Relaxed structures: Fd-3m LaRu2(111) on P4/mmm NbIr(110)

3 cells of LaRu2(111) on 5 of NbIr(110), with [10-1] along [1-11]; the film is strained by +4.1% and −1.9% in the plane and −1.1% along its normal. The learned potential PET-MAD placed the film on the substrate, for up to three pairs of terminations. DFT then relaxed up to 6 Å on each side of the interface, with the rest of the substrate held and the rest of the film rigid, and the same atoms of each slab alone.

The strained slab of Fd-3m LaRu2(111) alone (18 La and 36 Ru atoms), relaxed in r2SCAN+rVV10:
54
Lattice="3.857 4.0346 0 -11.5709 8.0692 0 0 0 25.6" pbc="T T F"
La 0.293 1.403 6.81
Ru 1.132 4.54 6.826
Ru -4.009 5.897 6.829
La -0.995 6.801 6.813
Ru -9.165 7.232 6.822
La -6.147 8.145 6.818
Ru -2.246 2.157 8.5
Ru 2.305 3.272 8.501
Ru -0.479 4.003 8.512
Ru -2.83 4.624 8.498
Ru -5.616 5.351 8.519
Ru -7.972 5.969 8.496
Ru -3.52 7.544 8.508
Ru -8.67 8.878 8.505
Ru -6.907 10.72 8.517
La 0.319 1.347 10.243
La -0.961 6.729 10.247
La -6.106 8.072 10.248
Ru -1.83 3.597 10.888
Ru -6.981 4.94 10.892
Ru -8.265 10.32 10.892
La 1.234 4.43 11.295
La -3.904 5.77 11.295
La -9.048 7.12 11.299
Ru -0.635 2.403 12.94
Ru -1.92 7.782 12.94
Ru -7.063 9.127 12.94
Ru -3.214 2.981 12.995
Ru -1.205 5.033 12.985
Ru -6.348 6.378 12.985
Ru -4.5 8.361 12.995
Ru -9.642 9.705 12.995
Ru -7.634 11.757 12.985
La 1.439 4.296 14.586
La -3.704 5.641 14.586
La -8.847 6.986 14.586
Ru 0.585 1.138 15.199
Ru -0.701 6.518 15.199
Ru -5.843 7.863 15.199
La -1.535 3.382 15.647
La -6.678 4.727 15.647
La -7.964 10.106 15.647
Ru 0.348 5.567 17.314
Ru -4.795 6.912 17.314
Ru -9.937 8.257 17.314
Ru -0.985 0.698 17.364
Ru 1.158 2.779 17.404
Ru -3.984 4.124 17.404
Ru -2.27 6.077 17.364
Ru -7.413 7.422 17.364
Ru -5.27 9.504 17.404
La -1.069 3.244 18.869
La -6.212 4.589 18.869
La -7.498 9.968 18.869

The interface (30 Ir, 18 La, 30 Nb and 36 Ru atoms), relaxed in r2SCAN+rVV10:
114
Lattice="3.857 4.0346 0 -11.5709 8.0692 0 0 0 38.4" pbc="T T F"
Nb 0.003 2.021 7.352
Nb -7.711 6.056 7.352
Nb -3.854 6.056 7.352
Nb 0.003 6.056 7.352
Nb -7.711 10.091 7.352
Ir -5.785 4.037 7.454
Ir -1.928 4.037 7.454
Ir 1.929 4.037 7.454
Ir -9.642 8.071 7.454
Ir -5.785 8.071 7.454
Nb 0.002 0.004 9.4
Ir -1.931 2.019 9.382
Ir 1.926 2.019 9.382
Nb -3.855 4.038 9.4
Nb 0.002 4.038 9.4
Ir -5.788 6.054 9.382
Ir -1.931 6.054 9.382
Nb -7.712 8.073 9.4
Nb -3.855 8.073 9.4
Ir -5.788 10.088 9.382
Nb -0.003 2.021 11.419
Ir -5.788 4.036 11.429
Ir -1.931 4.036 11.429
Ir 1.926 4.036 11.429
Nb -7.717 6.056 11.419
Nb -3.86 6.056 11.419
Nb -0.003 6.056 11.419
Ir -9.645 8.071 11.429
Ir -5.788 8.071 11.429
Nb -7.717 10.09 11.419
Ir -5.807 6.045 13.448
Nb -3.843 7.964 13.396
Nb -7.715 8.177 13.373
Ir -5.801 10.119 13.391
Nb -0.042 0.029 13.477
Ir -1.999 2.04 13.462
Ir 1.888 2.035 13.49
Nb -0.096 3.955 13.456
Nb -3.814 4.13 13.477
Ir -1.791 6.035 13.516
Nb -7.803 6.039 15.251
Ir 1.624 4.094 15.386
Ir -1.95 7.993 15.449
Ir -5.799 8.14 15.428
Nb -3.852 5.92 15.467
Ir -9.508 8.076 15.458
Nb -7.526 10.303 15.521
Nb -0.269 1.821 15.695
Ir -1.769 4.032 15.652
Nb 0.106 6.255 15.708
Ir 1.994 2.122 17.053
Ir -6.207 6.086 17.22
Nb -3.812 7.715 17.445
Ir -5.404 9.988 17.574
Ir -1.835 5.929 17.687
Nb -7.484 8.315 17.674
Ir 2.536 4.76 17.836
Nb 0.051 3.894 17.941
Nb -4.503 4.5 17.915
Nb -10.508 8.089 18.141
La -2.684 2.88 18.957
Ru -5.42 7.655 19.359
La -8.925 10.427 19.713
Ru -8.579 7.58 19.935
La -7.011 5.525 20.033
Ru -3.743 5.812 19.995
Ru -1.589 7.488 20.112
Ru -1.01 5.095 20.208
Ru -0.3 2.546 20.327
Ru -6.361 9.621 20.471
Ru 1.562 4.638 20.658
Ru -11.056 8.269 20.689
La -2.971 3.156 22.179
La -4.399 8.016 22.404
La -9.393 9.831 22.536
Ru 0.005 4.033 22.579
Ru -5.129 5.078 22.564
Ru -6.383 10.623 22.693
La -2.064 6.104 23.216
La -7.365 7.351 23.248
La -0.875 0.861 23.356
Ru 0.964 2.85 24.872
Ru -1.615 3.429 24.927
Ru -4.178 4.195 24.872
Ru -6.758 4.773 24.927
Ru 0.394 5.48 24.917
Ru -4.749 6.825 24.917
Ru -9.892 8.17 24.917
Ru -5.464 9.575 24.872
Ru -8.043 10.153 24.927
La -0.94 0.749 26.61
La -2.226 6.128 26.61
La -7.368 7.473 26.61
Ru -3.124 2.977 26.989
Ru -4.41 8.357 26.989
Ru -9.553 9.701 26.989
La -0.099 3.855 27.667
La -5.242 5.2 27.667
La -6.528 10.579 27.667
Ru 0.572 1.177 29.349
Ru -2.183 1.978 29.346
Ru -0.714 6.557 29.349
Ru -3.469 7.357 29.346
Ru -5.857 7.902 29.349
Ru -8.612 8.702 29.346
Ru 2.417 3.076 29.351
Ru -2.726 4.421 29.351
Ru -7.868 5.766 29.351
La -0.159 3.82 31.08
Ru 2.778 4.739 31.062
La -5.301 5.165 31.08
Ru -2.365 6.084 31.062
Ru -7.507 7.429 31.062
La -6.587 10.544 31.08

The strained slab of Fd-3m LaRu2(111) alone (18 La and 36 Ru atoms), relaxed in r2SCAN+rVV10:
54
Lattice="3.857 4.0346 0 -11.5709 8.0692 0 0 0 25.6" pbc="T T F"
La -2.542 2.627 6.726
La -3.828 8.006 6.726
La -8.971 9.351 6.726
Ru -0.456 2.123 8.261
Ru 1.347 4.139 8.293
Ru -1.19 4.986 8.269
Ru -3.796 5.484 8.293
Ru -6.333 6.331 8.269
Ru -8.939 6.829 8.293
Ru -1.742 7.502 8.261
Ru -6.884 8.847 8.261
Ru -7.619 11.71 8.269
La -3.143 3.027 9.991
La -4.429 8.406 9.991
La -9.572 9.751 9.991
Ru -0.169 3.989 10.438
Ru -5.312 5.334 10.438
Ru -6.598 10.713 10.438
La -1.018 0.763 11.057
La -2.304 6.143 11.057
La -7.446 7.487 11.057
Ru 0.802 2.781 12.619
Ru -4.34 4.126 12.619
Ru -5.626 9.505 12.619
Ru -1.777 3.359 12.674
Ru 0.232 5.411 12.664
Ru -4.911 6.756 12.664
Ru -10.053 8.1 12.664
Ru -3.063 8.738 12.674
Ru -8.205 10.083 12.674
La 2.755 4.714 14.357
La -2.388 6.059 14.357
La -7.53 7.404 14.357
Ru -3.286 2.907 14.736
Ru -4.572 8.287 14.736
Ru -9.715 9.632 14.736
La -0.261 3.785 15.414
La -5.404 5.13 15.414
La -6.69 10.509 15.414
Ru 0.41 1.108 17.096
Ru -2.345 1.908 17.093
Ru 2.255 3.006 17.098
Ru -2.888 4.351 17.098
Ru -8.03 5.696 17.098
Ru -0.876 6.487 17.096
Ru -3.631 7.287 17.093
Ru -6.019 7.832 17.096
Ru -8.774 8.632 17.093
La -0.321 3.75 18.827
Ru 2.616 4.67 18.809
La -5.463 5.095 18.827
Ru -2.527 6.014 18.809
Ru -7.669 7.359 18.809
La -6.749 10.474 18.827
